Relaxed structures: P42/mnm ZnSb2O6(100) on Cmc21 Ag2GeS3(110)

2 cells of ZnSb2O6(100) on 2 of Ag2GeS3(110), with [001] along [1-12]; the film is strained by +3.5% and −2.4% in the plane and −0.5% along its normal. The learned potential PET-MAD placed the film on the substrate, for up to three pairs of terminations. DFT then relaxed up to 6 Å on each side of the interface, with the rest of the substrate held and the rest of the film rigid, and the same atoms of each slab alone.

The interface (32 Ag, 16 Ge, 96 O, 48 S, 32 Sb and 16 Zn atoms), relaxed in r2SCAN+rVV10:
240
Lattice="6.4303 6.8199 0 -6.4303 6.8199 0 0 0 56" pbc="T T F"
S 1.047 5.343 6.903
S 1.047 12.163 6.903
S -2.523 2.997 7.023
S -2.523 9.817 7.023
Ge -3.459 4.814 7.631
Ge 2.972 4.814 7.631
Ag -0.178 3.343 7.834
Ag -0.178 10.163 7.834
S -2.431 6.16 8.969
S 3.999 6.16 8.969
Ag 0.101 5.963 9.212
Ag -3.212 8.607 9.154
Ag 3.219 8.607 9.154
Ag 0.101 12.783 9.212
S 0.702 1.652 9.452
S 0.702 8.472 9.452
Ag -3.219 4.986 11.058
Ag 3.211 4.986 11.058
Ge 0.177 2.712 11.279
Ge 0.177 9.532 11.279
S -2.168 2.639 11.38
S 0.716 4.818 11.372
S -2.168 9.459 11.38
S 0.716 11.638 11.372
S 1.06 1.642 13.097
S -2.5 6.287 13.137
S 3.93 6.287 13.137
S 1.06 8.462 13.097
Ge -3.034 8.393 13.211
Ge 3.397 8.393 13.211
Ag -0.008 6.16 13.437
Ag -0.008 12.979 13.437
S -2.5 9.457 15.031
S 3.93 9.457 15.031
Ag -3.224 5.096 15.218
Ag 3.207 5.096 15.218
Ag -0.008 2.433 15.285
Ag -0.008 9.253 15.285
S 0.715 4.892 15.472
S 0.715 11.712 15.472
Ag -3.224 8.189 17.066
Ag 3.207 8.189 17.066
Ge 0.181 5.955 17.292
Ge 0.181 12.775 17.292
S 0.715 1.242 17.365
S -2.155 5.887 17.406
S 4.275 5.888 17.406
S 0.715 8.062 17.365
S -2.5 2.7 19.142
S 1.06 4.874 19.102
S -2.5 9.52 19.142
S 1.06 11.694 19.102
Ge -3.034 4.806 19.216
Ge 3.397 4.806 19.216
Ag -0.008 2.572 19.442
Ag -0.008 9.392 19.442
S -2.5 5.869 21.036
S 3.93 5.869 21.036
Ag -3.224 8.329 21.223
Ag 3.207 8.329 21.223
Ag -0.008 5.666 21.29
Ag -0.008 12.486 21.29
S 0.715 1.305 21.477
S 0.715 8.125 21.477
Ag -3.224 4.602 23.071
Ag 3.207 4.602 23.071
Ge 0.181 2.368 23.297
Ge 0.181 9.188 23.297
S -2.155 2.3 23.411
S 0.715 4.475 23.37
S -2.155 9.12 23.411
S 0.715 11.295 23.37
S 1.078 1.261 25.086
S -2.417 5.997 25.061
S 1.072 8.125 25.133
S 3.909 5.886 25.184
Ge 3.406 8.002 25.206
Ge -3.008 8.095 25.245
Ag 0.042 5.78 25.507
Ag -0.028 12.599 25.484
S -2.477 9.188 27.04
Ag -2.992 4.733 27.075
S 3.953 9.001 27.077
Ag 0.02 2.023 27.308
S 0.904 4.489 27.447
Ag 0.049 9.034 27.367
S 0.918 11.42 27.477
Ag 3.35 5.105 27.555
Ag -2.922 7.205 28.502
Ag 2.577 7.896 28.79
Ge -0.109 5.161 29.247
Ge 0.451 12.601 29.258
S 0.19 7.368 29.443
S -5.383 7.872 29.367
S -2.218 4.71 29.492
S 4.734 5.48 29.596
O 0.659 4.168 30.605
O 4.501 8.541 30.695
O 1.408 11.857 30.654
O -2.724 7.69 30.774
O -0.579 9.836 30.811
O 2.402 6.351 30.959
Zn -0.144 2.295 31.325
Zn -3.207 5.871 31.465
Sb 4.214 6.91 31.618
Sb -1.081 8.054 31.617
Sb 0.968 10.348 31.833
Sb 2.086 4.65 31.861
O 1.793 2.789 32.428
O 6.016 7.166 32.449
O 2.791 10.603 32.435
O -1.358 6.207 32.479
O 0.681 8.49 32.529
O 3.872 5.046 32.553
O -0.966 3.402 33.073
O -4.183 6.784 33.096
O -2.007 8.985 33.131
O 1.138 5.548 33.24
O 3.37 7.889 33.156
O 0.129 11.382 33.194
Sb -2.674 2.849 33.933
Sb -3.749 8.584 33.927
Sb -0.623 5.189 34.009
Sb -5.916 6.351 33.993
Zn 1.561 7.485 34.058
Zn -1.669 10.89 34.075
O 0.949 1.31 34.805
O -2.332 4.651 34.819
O 2.975 3.531 34.875
O 5.235 5.96 34.903
O -0.215 6.944 34.919
O 2.022 9.379 34.869
O 0.374 4.226 35.434
O 2.539 6.38 35.444
O -2.811 7.63 35.395
O 4.641 8.66 35.4
O -0.675 9.793 35.442
O 1.408 12.093 35.413
Zn -0.045 2.354 36.312
Sb 2.105 4.61 36.317
Zn -3.26 5.764 36.312
Sb 4.234 6.917 36.308
Sb -1.11 8.02 36.317
Sb 1.019 10.327 36.308
O 3.798 5.147 37.202
O 0.583 8.557 37.202
O 1.683 2.884 37.258
O -1.532 6.294 37.258
O 5.907 7.334 37.26
O 2.692 10.744 37.26
O -1.025 3.442 37.745
O 1.083 5.63 37.686
O -4.24 6.852 37.745
O 3.286 8.001 37.683
O -2.132 9.04 37.686
O 0.071 11.411 37.683
Sb -2.718 2.904 38.63
Sb -0.588 5.211 38.638
Sb -5.933 6.314 38.63
Zn 1.562 7.469 38.635
Sb -3.803 8.621 38.638
Zn -1.653 10.879 38.635
O 0.933 1.265 39.522
O -2.282 4.675 39.522
O 3.05 3.528 39.581
O 5.258 5.898 39.586
O -0.166 6.938 39.581
O 2.043 9.308 39.586
O 0.435 4.193 40.005
O -2.78 7.603 40.005
O 4.661 8.64 40.005
O 1.446 12.05 40.005
O 2.542 6.378 40.063
O -0.673 9.788 40.063
Zn -0.045 2.354 40.955
Sb 2.105 4.61 40.96
Zn -3.26 5.764 40.955
Sb 4.234 6.917 40.952
Sb -1.11 8.02 40.96
Sb 1.019 10.327 40.952
O 3.798 5.147 41.845
O 0.583 8.557 41.845
O 1.683 2.884 41.902
O -1.532 6.294 41.902
O 5.907 7.334 41.903
O 2.692 10.744 41.903
O 1.083 5.63 42.329
O 3.286 8.001 42.326
O -2.132 9.04 42.329
O 0.071 11.411 42.326
O -1.025 3.442 42.388
O -4.24 6.852 42.388
Sb -2.718 2.904 43.273
Sb -0.588 5.211 43.281
Sb -5.933 6.314 43.273
Zn 1.562 7.469 43.279
Sb -3.803 8.621 43.281
Zn -1.653 10.879 43.279
O 0.931 1.267 44.157
O 3.038 3.546 44.192
O -2.284 4.676 44.157
O 5.227 5.923 44.201
O -0.177 6.956 44.192
O 2.012 9.333 44.201
O 0.412 4.226 44.693
O 2.534 6.376 44.749
O -2.803 7.636 44.693
O 4.625 8.653 44.686
O -0.681 9.786 44.749
O 1.409 12.063 44.686
Zn -0.061 2.38 45.56
Sb 2.133 4.595 45.616
Zn -3.276 5.79 45.56
Sb 4.238 6.908 45.624
Sb -1.082 8.005 45.616
Sb 1.023 10.318 45.624
O 1.755 2.789 46.429
O -1.46 6.199 46.429
O -0.435 0.481 46.46
O -3.65 3.891 46.46
O 3.86 5.108 46.504
O 0.645 8.518 46.504
O 1.209 5.403 47.136
O 3.428 7.918 47.115
O -2.006 8.813 47.136
O 0.213 11.328 47.115
O -0.903 3.324 47.183
O -4.118 6.734 47.183
Sb -2.746 2.954 47.901
Sb -0.601 5.264 47.902
Sb -5.961 6.364 47.901
Sb -3.816 8.674 47.902
Zn 1.391 7.712 48.249
Zn -1.824 11.122 48.249
O 1.028 1.203 48.889
O -2.187 4.612 48.889
O -0.043 6.685 49.014
O -3.258 10.095 49.014
O 2.334 9.192 49.074
O -0.881 12.602 49.074

The strained slab of P42/mnm ZnSb2O6(100) alone (96 O, 32 Sb and 16 Zn atoms), relaxed in r2SCAN+rVV10:
144
Lattice="6.4303 6.8199 0 -6.4303 6.8199 0 0 0 32" pbc="T T F"
O 0.745 4.091 6.732
O -2.47 7.501 6.732
O 4.792 8.384 6.798
O 1.578 11.794 6.799
O 2.644 6.327 6.938
O -0.571 9.737 6.938
Zn -0.221 2.623 7.544
Zn -3.436 6.034 7.544
Sb 2.09 4.666 7.908
Sb 4.231 6.969 7.909
Sb -1.125 8.076 7.908
Sb 1.016 10.379 7.91
O 3.929 5.029 8.624
O 0.713 8.439 8.624
O 1.836 2.815 8.694
O -1.378 6.225 8.694
O 6.037 7.095 8.67
O 2.822 10.505 8.669
O -0.957 3.41 9.298
O 1.179 5.589 9.342
O -4.172 6.821 9.299
O -2.035 8.999 9.342
O 3.384 7.908 9.377
O 0.169 11.318 9.377
Sb -2.68 2.894 10.186
Sb -0.577 5.209 10.176
Sb -5.895 6.303 10.186
Zn 1.556 7.5 10.242
Sb -3.791 8.62 10.176
Zn -1.659 10.91 10.242
O 0.937 1.267 11.045
O -2.279 4.677 11.045
O 3.023 3.543 11.117
O 5.248 5.941 11.111
O -0.193 6.953 11.116
O 2.033 9.351 11.111
O 0.414 4.23 11.598
O 2.55 6.385 11.642
O -2.801 7.639 11.598
O 4.652 8.666 11.607
O -0.665 9.795 11.642
O 1.438 12.076 11.607
Zn -0.035 2.358 12.518
Sb 2.115 4.614 12.523
Zn -3.25 5.768 12.518
Sb 4.244 6.921 12.514
Sb -1.1 8.024 12.523
Sb 1.029 10.331 12.514
O 3.808 5.151 13.408
O 0.593 8.561 13.408
O 1.693 2.888 13.464
O -1.522 6.298 13.464
O 5.917 7.338 13.466
O 2.702 10.748 13.466
O 1.093 5.633 13.892
O 3.296 8.005 13.889
O -2.122 9.043 13.892
O 0.081 11.415 13.889
O -1.015 3.446 13.951
O -4.23 6.856 13.951
Sb -2.708 2.908 14.836
Sb -0.578 5.215 14.844
Sb -5.923 6.318 14.836
Zn 1.572 7.473 14.842
Sb -3.793 8.625 14.844
Zn -1.643 10.883 14.842
O 0.943 1.268 15.728
O -2.272 4.678 15.728
O 3.06 3.531 15.787
O 5.268 5.902 15.792
O -0.155 6.941 15.787
O 2.053 9.312 15.792
O 0.445 4.197 16.211
O -2.77 7.607 16.211
O 4.671 8.643 16.211
O 1.456 12.053 16.211
O 2.552 6.382 16.269
O -0.663 9.792 16.269
Zn -0.035 2.358 17.161
Sb 2.115 4.614 17.166
Zn -3.25 5.768 17.161
Sb 4.244 6.921 17.158
Sb -1.1 8.024 17.166
Sb 1.029 10.331 17.158
O 1.693 2.888 18.108
O 3.808 5.151 18.051
O -1.522 6.298 18.108
O 5.917 7.338 18.109
O 0.593 8.561 18.051
O 2.702 10.748 18.109
O 1.093 5.633 18.535
O 3.296 8.005 18.532
O -2.122 9.043 18.535
O 0.081 11.415 18.532
O -1.015 3.446 18.594
O -4.23 6.856 18.594
Sb -2.708 2.908 19.479
Sb -0.578 5.215 19.487
Sb -5.923 6.318 19.479
Zn 1.572 7.473 19.485
Sb -3.793 8.625 19.487
Zn -1.643 10.883 19.485
O 0.942 1.27 20.363
O 3.048 3.55 20.398
O -2.274 4.68 20.363
O 5.237 5.927 20.407
O -0.167 6.96 20.398
O 2.022 9.337 20.407
O 0.422 4.229 20.899
O -2.793 7.639 20.899
O 4.635 8.657 20.892
O 1.42 12.067 20.892
O 2.544 6.38 20.955
O -0.671 9.79 20.955
Zn -0.05 2.384 21.766
Sb 2.143 4.599 21.822
Zn -3.266 5.794 21.766
Sb 4.248 6.912 21.831
Sb -1.072 8.008 21.822
Sb 1.033 10.322 21.831
O 1.765 2.793 22.636
O -1.45 6.203 22.636
O -0.424 0.485 22.666
O -3.64 3.895 22.666
O 3.87 5.112 22.71
O 0.655 8.522 22.71
O 1.219 5.406 23.342
O 3.438 7.922 23.321
O -1.996 8.816 23.342
O 0.223 11.332 23.321
O -0.893 3.327 23.389
O -4.108 6.737 23.389
Sb -2.736 2.958 24.107
Sb -0.591 5.268 24.108
Sb -5.951 6.368 24.107
Sb -3.806 8.678 24.108
Zn 1.402 7.716 24.455
Zn -1.814 11.126 24.455
O 1.038 1.206 25.095
O -2.177 4.616 25.095
O -0.033 6.689 25.22
O -3.248 10.099 25.22
O 2.344 9.196 25.28
O -0.871 12.606 25.28
